Relaxed structures from a DFT study of interstitial Cu at the Σ13 (510)[001] symmetric tilt grain boundary in diamond-cubic Si

They can include metastable forms and reference structures, such as a clean host or a free molecule. Learned potentials proposed many of the starting structures, and made any amorphous part.

A periodic cell (CuSi216, charge +1), relaxed in r2SCAN:
217
Lattice="16.3327 0 0 0 16.3327 0 0 0 16.3327" pbc="T T T"
Si 2.706 0.004 0.008
Si 5.431 2.729 0.001
Si 10.895 2.713 0.008
Si 16.327 2.721 -0.002
Si 2.712 5.447 0.002
Si 8.156 5.453 0.008
Si 5.438 8.165 -0.002
Si 8.164 10.885 -0.002
Si 5.446 13.597 0.008
Si 10.889 13.603 0.002
Si 8.171 16.321 0.001
Si 13.607 16.329 -0.002
Si 4.079 1.358 1.362
Si 9.523 1.359 1.362
Si 14.967 1.359 1.358
Si 1.355 4.081 1.36
Si 6.801 4.081 1.362
Si 12.251 4.084 1.363
Si 4.079 6.805 1.36
Si 9.527 6.808 1.363
Si 14.968 6.804 1.359
Si 1.356 9.524 1.359
Si 6.801 9.525 1.358
Si 12.246 9.525 1.359
Si 4.075 12.242 1.364
Si 9.524 12.245 1.36
Si 14.967 12.246 1.359
Si 1.351 14.966 1.364
Si 6.801 14.969 1.362
Si 12.247 14.969 1.36
Si 2.716 2.721 2.72
Si 8.162 2.72 2.721
Si 13.608 2.719 2.721
Si 5.438 5.443 2.72
Si 10.885 5.443 2.721
Si 16.328 5.443 2.72
Si 2.717 8.165 2.72
Si 8.162 8.166 2.721
Si 13.607 8.164 2.72
Si 5.44 10.884 2.721
Si 10.885 10.885 2.72
Si 16.328 10.886 2.72
Si 2.717 13.607 2.721
Si 8.164 13.607 2.72
Si 13.607 13.607 2.72
Si 5.44 16.33 2.722
Si 10.886 16.329 2.72
Si 16.326 16.331 2.721
Si 1.356 1.359 4.08
Si 6.801 1.359 4.08
Si 12.245 1.359 4.08
Si 4.078 4.082 4.08
Si 9.524 4.082 4.08
Si 14.967 4.082 4.08
Si 1.356 6.804 4.08
Si 6.801 6.803 4.08
Si 12.246 6.804 4.081
Si 4.078 9.525 4.08
Si 9.524 9.525 4.08
Si 14.967 9.525 4.08
Si 1.356 12.246 4.081
Si 6.801 12.247 4.08
Si 12.246 12.246 4.08
Si 4.078 14.968 4.08
Si 9.524 14.968 4.08
Si 14.967 14.968 4.08
Si 5.44 2.72 5.439
Si 10.885 2.721 5.44
Si 16.326 2.719 5.439
Si 2.717 5.443 5.439
Si 8.164 5.443 5.44
Si 13.607 5.443 5.441
Si 5.44 8.166 5.439
Si 10.885 8.165 5.441
Si 16.328 8.164 5.441
Si 2.717 10.885 5.441
Si 8.162 10.884 5.439
Si 13.607 10.886 5.441
Si 5.438 13.607 5.44
Si 10.885 13.607 5.439
Si 16.328 13.607 5.441
Si 2.717 16.329 5.44
Si 8.162 16.33 5.439
Si 13.608 16.331 5.439
Si 4.079 1.359 6.798
Si 9.523 1.358 6.798
Si 14.967 1.359 6.802
Si 1.351 4.084 6.797
Si 6.801 4.081 6.798
Si 12.247 4.081 6.801
Si 4.075 6.808 6.797
Si 9.524 6.805 6.801
Si 14.967 6.804 6.801
Si 1.356 9.526 6.801
Si 6.801 9.525 6.802
Si 12.246 9.524 6.801
Si 4.079 12.245 6.801
Si 9.527 12.242 6.797
Si 14.968 12.246 6.801
Si 1.355 14.969 6.801
Si 6.801 14.969 6.798
Si 12.251 14.966 6.797
Si 10.896 0.004 8.152
Si 2.706 2.714 8.152
Si 8.171 2.729 8.159
Si 13.607 2.721 8.162
Si 10.889 5.447 8.158
Si 16.326 5.443 8.162
Si 5.446 5.453 8.152
Si 2.717 8.166 8.162
Si 8.164 8.165 8.162
Si 13.607 8.165 8.162
Si 5.438 10.885 8.162
Si 10.885 10.884 8.162
Si 16.328 10.885 8.163
Si 2.713 13.603 8.158
Si 8.156 13.597 8.152
Si 13.608 13.607 8.162
Si 5.431 16.321 8.16
Si 16.327 16.329 8.162
Si 1.353 1.359 9.525
Si 6.801 1.359 9.505
Si 12.249 1.358 9.524
Si 4.043 4.117 9.488
Si 9.529 4.087 9.518
Si 14.967 4.082 9.524
Si 1.351 6.808 9.521
Si 6.801 6.807 9.524
Si 12.247 6.805 9.524
Si 4.078 9.525 9.524
Si 9.524 9.525 9.524
Si 14.967 9.525 9.523
Si 1.355 12.245 9.524
Si 6.801 12.243 9.525
Si 12.251 12.242 9.521
Si 9.559 14.933 9.488
Si 4.073 14.963 9.518
Si 14.967 14.968 9.524
Si 5.4 2.759 10.846
Si 8.201 16.29 10.846
Si 10.888 2.729 10.877
Si 16.326 2.72 10.885
Si 8.171 5.446 10.877
Si 13.607 5.443 10.884
Si 2.706 5.453 10.892
Si 5.44 8.166 10.885
Si 10.885 8.165 10.884
Si 16.326 8.166 10.886
Si 2.717 10.885 10.884
Si 8.162 10.884 10.885
Si 13.608 10.884 10.886
Si 5.431 13.604 10.877
Si 10.896 13.597 10.892
Si 16.327 13.607 10.884
Si 2.714 16.321 10.877
Si 13.609 16.33 10.885
Si 4.059 1.359 12.247
Cu 6.801 1.359 12.247
Si 9.543 1.358 12.246
Si 14.967 1.359 12.247
Si 1.352 4.081 12.246
Si 6.801 4.1 12.246
Si 12.249 4.081 12.247
Si 4.079 6.807 12.246
Si 9.523 6.807 12.247
Si 14.967 6.803 12.247
Si 1.356 9.525 12.247
Si 6.801 9.525 12.247
Si 12.245 9.525 12.247
Si 4.079 12.243 12.247
Si 9.523 12.243 12.246
Si 14.967 12.247 12.247
Si 6.801 14.95 12.247
Si 1.353 14.969 12.247
Si 12.249 14.969 12.246
Si 2.714 2.729 13.617
Si 13.609 2.72 13.608
Si 8.201 2.759 13.647
Si 5.431 5.446 13.617
Si 16.327 5.443 13.61
Si 10.895 5.453 13.601
Si 2.716 8.165 13.609
Si 8.162 8.166 13.608
Si 13.608 8.166 13.607
Si 5.44 10.884 13.608
Si 10.886 10.885 13.61
Si 16.326 10.884 13.607
Si 2.706 13.597 13.602
Si 8.171 13.604 13.617
Si 13.607 13.607 13.609
Si 5.4 16.29 13.647
Si 10.888 16.321 13.617
Si 16.326 16.33 13.608
Si 1.352 1.358 14.969
Si 6.801 1.358 14.988
Si 12.249 1.359 14.969
Si 4.073 4.087 14.975
Si 9.559 4.117 15.005
Si 14.967 4.082 14.97
Si 1.355 6.805 14.969
Si 6.801 6.807 14.969
Si 12.251 6.808 14.972
Si 4.078 9.525 14.97
Si 9.524 9.525 14.97
Si 14.967 9.525 14.97
Si 1.351 12.242 14.972
Si 6.801 12.243 14.969
Si 12.247 12.245 14.969
Si 4.043 14.933 15.005
Si 9.529 14.963 14.975
Si 14.967 14.968 14.97
Si 13.608 5.443 16.331
Si 10.885 8.166 16.331
Si 16.328 8.165 16.331
Si 2.717 10.884 16.331
Si 13.607 10.885 16.331
Si 16.326 13.607 16.331

A periodic cell (CuSi216, charge +1), relaxed in r2SCAN:
217
Lattice="16.3327 0 0 0 16.3327 0 0 0 16.3327" pbc="T T T"
Cu 0.004 0.004 0.005
Si 2.743 0.001 0.003
Si 8.168 0.002 0.003
Si 13.592 0.001 0.003
Si 0.001 2.743 0.003
Si 5.451 2.724 0.004
Si 10.887 2.724 0.004
Si 8.169 5.447 0.003
Si 13.613 5.45 0.004
Si 2.724 5.451 0.004
Si 0.002 8.168 0.003
Si 5.447 8.169 0.003
Si 10.89 8.168 0.003
Si 2.724 10.887 0.004
Si 8.168 10.89 0.003
Si 13.612 10.885 0.002
Si 0.001 13.592 0.003
Si 5.45 13.613 0.004
Si 10.885 13.612 0.002
Si 4.089 1.371 1.373
Si 9.527 1.363 1.365
Si 14.932 1.401 1.403
Si 1.371 4.089 1.373
Si 6.809 4.087 1.366
Si 12.241 4.096 1.359
Si 4.087 6.809 1.366
Si 9.528 6.809 1.364
Si 14.974 6.809 1.365
Si 1.363 9.527 1.365
Si 6.809 9.528 1.364
Si 12.25 9.527 1.366
Si 4.096 12.241 1.359
Si 14.964 12.247 1.372
Si 9.527 12.25 1.366
Si 1.401 14.932 1.403
Si 6.809 14.974 1.365
Si 12.247 14.964 1.372
Si 0.001 0.001 2.744
Si 5.451 0.002 2.726
Si 10.887 0.002 2.725
Si 2.73 2.73 2.732
Si 8.169 2.725 2.727
Si 5.448 5.448 2.725
Si 0.002 5.451 2.726
Si 10.886 5.452 2.729
Si 2.725 8.169 2.727
Si 8.168 8.168 2.727
Si 13.612 8.168 2.727
Si 0.002 10.887 2.725
Si 5.452 10.886 2.729
Si 10.888 10.888 2.726
Si 8.168 13.612 2.727
Si 13.606 13.606 2.73
Si 13.579 2.761 2.763
Si 2.761 13.578 2.763
Si 1.371 1.371 4.09
Si 6.809 1.365 4.088
Si 12.241 1.357 4.097
Si 4.091 4.09 4.092
Si 9.528 4.086 4.088
Si 14.98 4.098 4.099
Si 1.365 6.809 4.088
Si 6.808 6.808 4.088
Si 12.251 6.809 4.088
Si 4.086 9.528 4.088
Si 9.528 9.528 4.088
Si 14.972 9.528 4.088
Si 1.357 12.241 4.097
Si 12.246 12.246 4.091
Si 6.81 12.251 4.088
Si 4.098 14.98 4.099
Si 9.528 14.972 4.088
Si 14.964 14.964 4.089
Si 8.169 0.002 5.448
Si 5.448 2.724 5.449
Si 2.724 5.448 5.449
Si 8.168 5.447 5.449
Si 0.002 8.169 5.448
Si 5.447 8.168 5.449
Si 10.889 8.169 5.449
Si 8.169 10.889 5.449
Si 13.612 10.889 5.449
Si 10.889 13.612 5.449
Si 2.724 0.002 5.452
Si 13.613 0.002 5.451
Si 0.002 2.724 5.452
Si 10.886 2.728 5.453
Si 13.609 5.453 5.454
Si 2.728 10.886 5.453
Si 0.002 13.613 5.451
Si 5.453 13.609 5.454
Si 4.087 1.365 6.811
Si 9.528 1.363 6.811
Si 14.974 1.363 6.811
Si 1.365 4.087 6.811
Si 6.808 4.086 6.809
Si 12.251 4.087 6.811
Si 4.086 6.808 6.809
Si 9.529 6.808 6.809
Si 14.974 6.81 6.812
Si 1.363 9.528 6.811
Si 6.808 9.529 6.809
Si 12.251 9.529 6.809
Si 4.087 12.251 6.811
Si 9.529 12.251 6.809
Si 14.972 12.25 6.809
Si 1.363 14.974 6.811
Si 6.81 14.974 6.812
Si 12.25 14.972 6.809
Si 0.002 0.002 8.17
Si 5.447 0.002 8.17
Si 10.89 0.001 8.169
Si 2.725 2.725 8.171
Si 8.168 2.725 8.169
Si 13.612 2.725 8.169
Si 0.002 5.447 8.17
Si 5.447 5.447 8.169
Si 10.889 5.447 8.171
Si 2.725 8.168 8.169
Si 8.168 8.168 8.17
Si 13.611 8.169 8.171
Si 0.002 10.89 8.169
Si 5.447 10.889 8.17
Si 10.889 10.889 8.169
Si 2.725 13.612 8.169
Si 8.169 13.611 8.17
Si 13.611 13.611 8.169
Si 1.363 1.363 9.529
Si 6.809 1.363 9.529
Si 12.25 1.365 9.529
Si 4.086 4.086 9.53
Si 9.528 4.086 9.53
Si 14.972 4.086 9.53
Si 1.363 6.809 9.529
Si 6.808 6.808 9.53
Si 12.251 6.808 9.53
Si 4.086 9.528 9.53
Si 9.529 9.529 9.53
Si 14.974 9.528 9.529
Si 1.365 12.25 9.529
Si 6.808 12.251 9.53
Si 12.25 12.25 9.528
Si 4.086 14.972 9.53
Si 9.528 14.974 9.529
Si 14.973 14.973 9.528
Si 2.724 0.002 10.888
Si 8.168 0.001 10.892
Si 13.612 0.001 10.887
Si 0.002 2.724 10.888
Si 5.452 2.728 10.887
Si 10.888 2.724 10.889
Si 8.169 5.447 10.891
Si 13.612 5.447 10.89
Si 2.728 5.452 10.887
Si 0.002 8.168 10.892
Si 5.447 8.169 10.891
Si 10.889 8.168 10.891
Si 2.724 10.888 10.889
Si 8.168 10.889 10.891
Si 13.608 10.885 10.887
Si 0.001 13.612 10.887
Si 5.447 13.612 10.89
Si 10.885 13.608 10.887
Si 4.096 1.357 12.242
Si 14.964 1.371 12.248
Si 1.357 4.096 12.242
Si 12.246 4.089 12.247
Si 4.089 12.246 12.247
Si 14.98 12.24 12.242
Si 1.371 14.964 12.248
Si 12.24 14.98 12.242
Si 9.527 1.365 12.252
Si 6.809 4.087 12.252
Si 4.087 6.809 12.252
Si 9.529 6.808 12.252
Si 14.972 6.807 12.252
Si 1.365 9.527 12.252
Si 6.808 9.529 12.252
Si 12.25 9.527 12.252
Si 9.527 12.25 12.252
Si 6.808 14.972 12.252
Si 0.001 0.001 13.594
Si 5.45 0.002 13.614
Si 10.885 0.001 13.613
Si 8.168 2.725 13.613
Si 13.606 2.728 13.607
Si 2.761 2.761 13.58
Si 0.002 5.449 13.614
Si 10.889 5.447 13.613
Si 5.453 5.453 13.611
Si 2.725 8.168 13.613
Si 8.169 8.169 13.613
Si 13.611 8.167 13.613
Si 0.001 10.885 13.613
Si 5.447 10.889 13.613
Si 10.885 10.885 13.61
Si 2.729 13.606 13.607
Si 8.167 13.611 13.613
Si 13.576 13.576 13.578
Si 1.401 1.401 14.933
Si 14.934 14.934 14.936
Si 6.809 1.363 14.975
Si 12.246 1.371 14.965
Si 4.098 4.098 14.982
Si 9.528 4.086 14.974
Si 14.964 4.088 14.965
Si 1.363 6.809 14.975
Si 6.81 6.81 14.976
Si 12.25 6.807 14.974
Si 4.086 9.528 14.974
Si 9.528 9.528 14.976
Si 14.973 9.526 14.975
Si 1.371 12.246 14.965
Si 12.24 12.24 14.981
Si 6.808 12.25 14.973
Si 4.088 14.964 14.965
Si 9.526 14.973 14.975

A periodic cell (CuSi216, charge +1), relaxed in r2SCAN:
217
Lattice="16.3327 0 0 0 16.3327 0 0 0 16.3327" pbc="T T T"
Si 4.227 1.421 1.17
Si 9.671 1.428 1.176
Si 15.107 1.432 1.18
Si 6.952 4.146 1.178
Si 1.487 4.161 1.17
Si 12.389 4.154 1.18
Si 4.212 6.886 1.178
Si 9.677 6.871 1.17
Si 15.108 6.879 1.18
Si 1.494 9.605 1.176
Si 6.937 9.611 1.17
Si 12.39 9.601 1.18
Si 4.22 12.323 1.18
Si 9.667 12.324 1.18
Si 15.109 12.323 1.18
Si 1.498 15.042 1.18
Si 6.945 15.043 1.18
Si 12.389 15.043 1.18
Si 0.133 0.067 2.538
Si 5.582 0.068 2.543
Si 11.028 0.07 2.542
Si 2.823 2.757 2.506
Si 8.311 2.788 2.537
Si 13.749 2.793 2.541
Si 0.134 5.516 2.543
Si 5.582 5.516 2.524
Si 11.031 5.517 2.543
Si 2.854 8.245 2.537
Si 13.748 8.24 2.542
Si 8.341 8.275 2.506
Si 0.136 10.963 2.542
Si 5.583 10.965 2.543
Si 11.032 10.966 2.539
Si 2.859 13.683 2.542
Si 8.306 13.683 2.542
Si 13.749 13.683 2.541
Si 1.487 1.421 3.91
Si 6.953 1.429 3.895
Si 12.389 1.432 3.902
Si 4.18 4.114 3.863
Si 9.669 4.146 3.895
Si 15.107 4.155 3.903
Si 1.495 6.887 3.895
Si 6.983 6.917 3.864
Si 12.39 6.878 3.903
Si 4.212 9.603 3.895
Si 9.677 9.611 3.91
Si 15.108 9.601 3.902
Si 1.498 12.323 3.902
Si 6.944 12.324 3.903
Si 12.39 12.324 3.904
Si 4.221 15.041 3.903
Si 9.667 15.043 3.902
Si 15.108 15.042 3.904
Si 2.86 0.068 5.264
Si 8.305 0.068 5.265
Si 13.749 0.072 5.265
Si 0.134 2.794 5.264
Si 5.582 2.775 5.264
Si 11.031 2.794 5.265
Si 2.841 5.516 5.264
Cu 5.584 5.516 5.262
Si 8.324 5.517 5.265
Si 13.748 5.516 5.265
Si 0.134 8.239 5.265
Si 11.031 8.239 5.264
Si 5.583 8.258 5.265
Si 2.86 10.965 5.265
Si 8.304 10.965 5.264
Si 13.749 10.961 5.265
Si 0.138 13.683 5.265
Si 5.582 13.683 5.265
Si 11.027 13.683 5.264
Si 4.212 1.429 6.635
Si 9.677 1.422 6.62
Si 15.108 1.432 6.628
Si 1.495 4.146 6.635
Si 12.39 4.155 6.626
Si 9.669 6.887 6.635
Si 15.107 6.878 6.626
Si 1.488 9.611 6.62
Si 6.953 9.603 6.635
Si 12.389 9.601 6.627
Si 4.221 12.324 6.626
Si 9.667 12.323 6.627
Si 15.108 12.324 6.625
Si 1.498 15.043 6.628
Si 6.944 15.041 6.626
Si 12.39 15.042 6.625
Si 6.982 4.116 6.665
Si 4.182 6.916 6.664
Si 0.136 0.07 7.987
Si 5.583 0.068 7.987
Si 11.032 0.067 7.99
Si 2.854 2.788 7.993
Si 8.341 2.759 8.023
Si 13.749 2.793 7.988
Si 0.134 5.517 7.987
Si 5.582 5.516 8.007
Si 11.031 5.516 7.987
Si 8.31 8.245 7.993
Si 13.749 8.24 7.988
Si 2.825 8.274 8.022
Si 0.133 10.966 7.99
Si 5.582 10.965 7.987
Si 11.028 10.963 7.987
Si 2.859 13.683 7.988
Si 8.306 13.683 7.988
Si 13.749 13.683 7.988
Si 12.39 1.432 9.349
Si 15.109 4.154 9.349
Si 12.389 6.879 9.349
Si 15.108 9.601 9.349
Si 1.498 12.324 9.349
Si 6.945 12.323 9.349
Si 12.389 12.323 9.349
Si 4.22 15.043 9.349
Si 9.667 15.042 9.349
Si 15.109 15.043 9.349
Si 1.494 1.428 9.353
Si 6.937 1.422 9.359
Si 4.212 4.146 9.352
Si 9.677 4.162 9.359
Si 1.488 6.872 9.359
Si 6.952 6.886 9.352
Si 4.227 9.611 9.359
Si 9.671 9.605 9.353
Si 2.86 0.071 10.711
Si 8.308 0.067 10.714
Si 13.749 0.071 10.71
Si 0.136 2.794 10.711
Si 5.583 2.794 10.713
Si 11.032 2.791 10.714
Si 2.86 5.517 10.713
Si 8.305 5.516 10.713
Si 13.749 5.517 10.709
Si 0.133 8.242 10.714
Si 5.582 8.239 10.713
Si 11.028 8.239 10.711
Si 2.857 10.966 10.714
Si 8.305 10.963 10.711
Si 13.748 10.962 10.71
Si 0.137 13.684 10.71
Si 5.583 13.683 10.709
Si 11.028 13.682 10.71
Si 4.22 1.432 12.071
Si 9.667 1.432 12.072
Si 15.109 1.432 12.071
Si 1.498 4.154 12.071
Si 6.944 4.155 12.072
Si 12.39 4.156 12.072
Si 4.221 6.878 12.072
Si 9.667 6.879 12.071
Si 15.108 6.877 12.072
Si 1.498 9.601 12.072
Si 6.945 9.601 12.071
Si 12.389 9.601 12.071
Si 4.222 12.324 12.072
Si 9.667 12.323 12.071
Si 15.11 12.322 12.07
Si 1.498 15.043 12.071
Si 6.943 15.042 12.072
Si 12.388 15.044 12.07
Si 0.137 0.071 13.43
Si 5.582 0.072 13.431
Si 11.028 0.071 13.431
Si 2.859 2.793 13.431
Si 8.306 2.793 13.431
Si 13.749 2.793 13.431
Si 0.138 5.517 13.431
Si 5.582 5.516 13.431
Si 11.027 5.516 13.431
Si 2.859 8.24 13.431
Si 8.305 8.24 13.431
Si 13.749 8.24 13.431
Si 0.137 10.962 13.431
Si 5.582 10.961 13.431
Si 11.028 10.962 13.43
Si 2.859 13.683 13.431
Si 8.306 13.683 13.431
Si 13.749 13.683 13.431
Si 1.498 1.432 14.79
Si 6.945 1.432 14.791
Si 12.388 1.432 14.791
Si 4.221 4.155 14.79
Si 9.667 4.154 14.791
Si 15.108 4.156 14.79
Si 1.498 6.879 14.791
Si 6.944 6.878 14.79
Si 12.39 6.877 14.79
Si 4.22 9.601 14.791
Si 9.667 9.601 14.79
Si 15.109 9.601 14.791
Si 1.498 12.323 14.791
Si 6.943 12.324 14.79
Si 12.388 12.322 14.792
Si 4.222 15.042 14.79
Si 9.666 15.043 14.791
Si 15.109 15.044 14.791
Si 2.857 0.066 16.147
Si 0.132 2.791 16.147
Si 5.582 2.794 16.149
Si 2.86 5.516 16.149
Si 8.304 5.517 16.149
Si 5.583 8.238 16.149
Si 11.032 8.242 16.147
Si 8.308 10.966 16.148
Si 8.305 0.07 16.151
Si 13.748 0.071 16.152
Si 11.028 2.794 16.151
Si 13.749 5.516 16.153
Si 0.136 8.239 16.151
Si 2.86 10.962 16.151
Si 13.749 10.962 16.152
Si 0.137 13.682 16.152
Si 5.582 13.683 16.153
Si 11.028 13.683 16.152

A periodic cell (CuSi216, charge +1), relaxed in r2SCAN:
217
Lattice="16.3327 0 0 0 16.3327 0 0 0 16.3327" pbc="T T T"
Si 0.137 2.65 0.012
Si 11.023 2.649 0.015
Si 5.574 2.653 0.016
Si 2.856 5.372 0.012
Si 8.298 5.377 0.016
Si 13.746 5.373 0.012
Si 0.136 8.093 0.012
Si 5.578 8.094 0.012
Si 11.024 8.093 0.011
Si 2.858 10.814 0.012
Si 8.301 10.814 0.012
Si 13.749 10.81 0.016
Si 0.141 13.534 0.016
Si 5.577 13.537 0.012
Si 11.024 13.538 0.015
Si 2.857 16.26 0.011
Si 8.301 16.26 0.015
Si 13.745 16.259 0.014
Si 4.216 1.288 1.374
Si 9.662 1.288 1.374
Si 15.108 1.29 1.373
Si 1.497 4.011 1.372
Si 6.939 4.011 1.374
Si 12.386 4.011 1.372
Si 4.218 6.733 1.372
Si 9.663 6.735 1.374
Si 15.108 6.733 1.372
Si 1.496 9.454 1.372
Si 6.939 9.454 1.372
Si 12.384 9.453 1.373
Si 4.217 12.176 1.372
Si 9.661 12.175 1.373
Si 15.108 12.175 1.374
Si 1.499 14.899 1.374
Si 6.939 14.897 1.373
Si 12.384 14.899 1.374
Si 13.747 2.65 2.733
Si 2.857 2.65 2.733
Si 8.3 2.65 2.733
Si 0.136 5.372 2.732
Si 5.578 5.372 2.733
Si 11.024 5.371 2.733
Si 2.857 8.093 2.733
Si 8.3 8.094 2.733
Si 13.747 8.093 2.733
Si 0.136 10.814 2.733
Si 5.578 10.814 2.732
Si 11.024 10.815 2.733
Si 2.857 13.536 2.733
Si 8.3 13.537 2.733
Si 13.747 13.537 2.732
Si 0.135 16.26 2.733
Si 5.579 16.26 2.732
Si 11.023 16.26 2.733
Si 1.498 1.288 4.092
Si 6.939 1.29 4.092
Si 12.385 1.288 4.091
Si 4.217 4.011 4.093
Si 9.661 4.011 4.093
Si 15.108 4.011 4.091
Si 1.496 6.733 4.093
Si 6.939 6.733 4.093
Si 12.384 6.734 4.092
Si 4.218 9.454 4.093
Si 9.663 9.453 4.092
Si 15.107 9.454 4.093
Si 1.497 12.176 4.093
Si 6.939 12.175 4.091
Si 12.386 12.175 4.092
Si 4.216 14.899 4.092
Si 9.662 14.898 4.091
Si 15.108 14.897 4.093
Si 0.14 2.653 5.45
Si 13.749 5.377 5.449
Si 8.298 10.81 5.449
Si 5.574 13.534 5.449
Si 5.577 2.649 5.453
Si 11.024 2.649 5.451
Si 2.858 5.372 5.454
Si 8.301 5.373 5.453
Si 0.136 8.094 5.454
Si 5.578 8.093 5.454
Si 11.024 8.093 5.455
Si 2.856 10.814 5.454
Si 13.746 10.814 5.453
Si 0.136 13.537 5.453
Si 11.023 13.537 5.45
Si 2.857 16.259 5.455
Si 8.301 16.259 5.45
Si 13.745 16.26 5.45
Si 4.216 1.29 6.815
Si 9.653 1.297 6.812
Si 15.118 1.282 6.805
Si 1.498 4.011 6.815
Si 6.935 4.016 6.81
Si 12.379 4.022 6.805
Si 4.217 6.733 6.815
Si 9.661 6.734 6.814
Si 15.108 6.734 6.815
Si 1.497 9.454 6.815
Si 6.939 9.452 6.815
Si 12.386 9.453 6.815
Si 4.216 12.175 6.815
Si 9.669 12.165 6.805
Si 15.112 12.171 6.811
Si 1.497 14.897 6.815
Si 6.929 14.905 6.805
Si 12.393 14.89 6.811
Si 13.782 2.686 8.141
Si 8.266 13.502 8.141
Si 2.857 2.65 8.176
Si 8.295 2.655 8.171
Si 0.141 5.377 8.174
Si 5.577 5.373 8.176
Si 11.024 5.376 8.177
Si 2.857 8.094 8.176
Si 8.3 8.093 8.176
Si 13.747 8.093 8.176
Si 0.137 10.814 8.177
Si 5.574 10.81 8.173
Si 11.023 10.811 8.177
Si 2.857 13.537 8.176
Si 13.751 13.531 8.171
Si 0.139 16.26 8.177
Si 5.575 16.259 8.177
Si 11.023 16.26 8.156
Si 1.498 1.288 9.538
Si 6.936 1.297 9.529
Si 12.423 1.327 9.497
Si 4.217 4.011 9.536
Si 9.653 4.014 9.528
Si 15.118 4.022 9.544
Si 1.499 6.735 9.539
Si 6.939 6.733 9.536
Si 12.385 6.735 9.538
Si 4.216 9.453 9.539
Si 9.662 9.452 9.538
Si 15.108 9.453 9.537
Si 1.497 12.175 9.536
Si 6.929 12.165 9.544
Si 12.393 12.172 9.529
Si 4.215 14.898 9.538
Si 9.622 14.86 9.498
Si 15.11 14.889 9.529
Si 0.138 2.649 10.899
Si 5.575 2.649 10.9
Si 11.022 2.668 10.898
Si 2.857 5.371 10.899
Si 8.301 5.376 10.899
Si 13.745 5.375 10.899
Si 0.135 8.093 10.899
Si 5.579 8.093 10.899
Si 11.023 8.093 10.899
Si 2.857 10.815 10.899
Si 8.301 10.811 10.899
Si 13.745 10.811 10.899
Si 0.139 13.538 10.899
Si 5.575 13.537 10.899
Si 11.023 13.518 10.898
Si 2.857 16.26 10.899
Si 8.28 16.26 10.899
Cu 11.026 16.265 10.903
Si 13.764 16.259 10.898
Si 4.215 1.288 12.26
Si 9.621 1.328 12.299
Si 15.109 1.297 12.269
Si 1.497 4.011 12.262
Si 6.929 4.022 12.254
Si 12.393 4.013 12.269
Si 4.216 6.734 12.26
Si 9.662 6.735 12.26
Si 15.108 6.733 12.262
Si 1.498 9.453 12.26
Si 6.939 9.453 12.262
Si 12.385 9.452 12.26
Si 4.216 12.175 12.262
Si 9.653 12.172 12.269
Si 15.117 12.166 12.254
Si 1.498 14.899 12.26
Si 6.936 14.889 12.269
Si 12.422 14.859 12.299
Si 2.857 2.65 13.622
Si 13.751 2.656 13.627
Si 0.137 5.373 13.622
Si 5.574 5.377 13.625
Si 11.023 5.375 13.621
Si 2.857 8.093 13.622
Si 8.301 8.093 13.622
Si 13.747 8.094 13.622
Si 0.14 10.81 13.625
Si 5.577 10.814 13.621
Si 11.024 10.812 13.621
Si 2.857 13.537 13.622
Si 8.295 13.531 13.627
Si 0.138 16.259 13.621
Si 5.575 16.26 13.621
Si 11.022 16.26 13.64
Si 8.265 2.686 13.658
Si 13.782 13.502 13.657
Si 1.497 1.29 14.983
Si 6.929 1.282 14.993
Si 12.393 1.297 14.985
Si 4.216 4.011 14.983
Si 9.669 4.022 14.994
Si 15.112 4.016 14.988
Si 1.497 6.733 14.983
Si 6.939 6.734 14.984
Si 12.386 6.733 14.983
Si 4.217 9.454 14.983
Si 9.661 9.453 14.984
Si 15.108 9.452 14.983
Si 1.498 12.175 14.984
Si 6.935 12.171 14.987
Si 12.379 12.166 14.993
Si 4.217 14.897 14.984
Si 9.653 14.889 14.986
Si 15.118 14.905 14.994
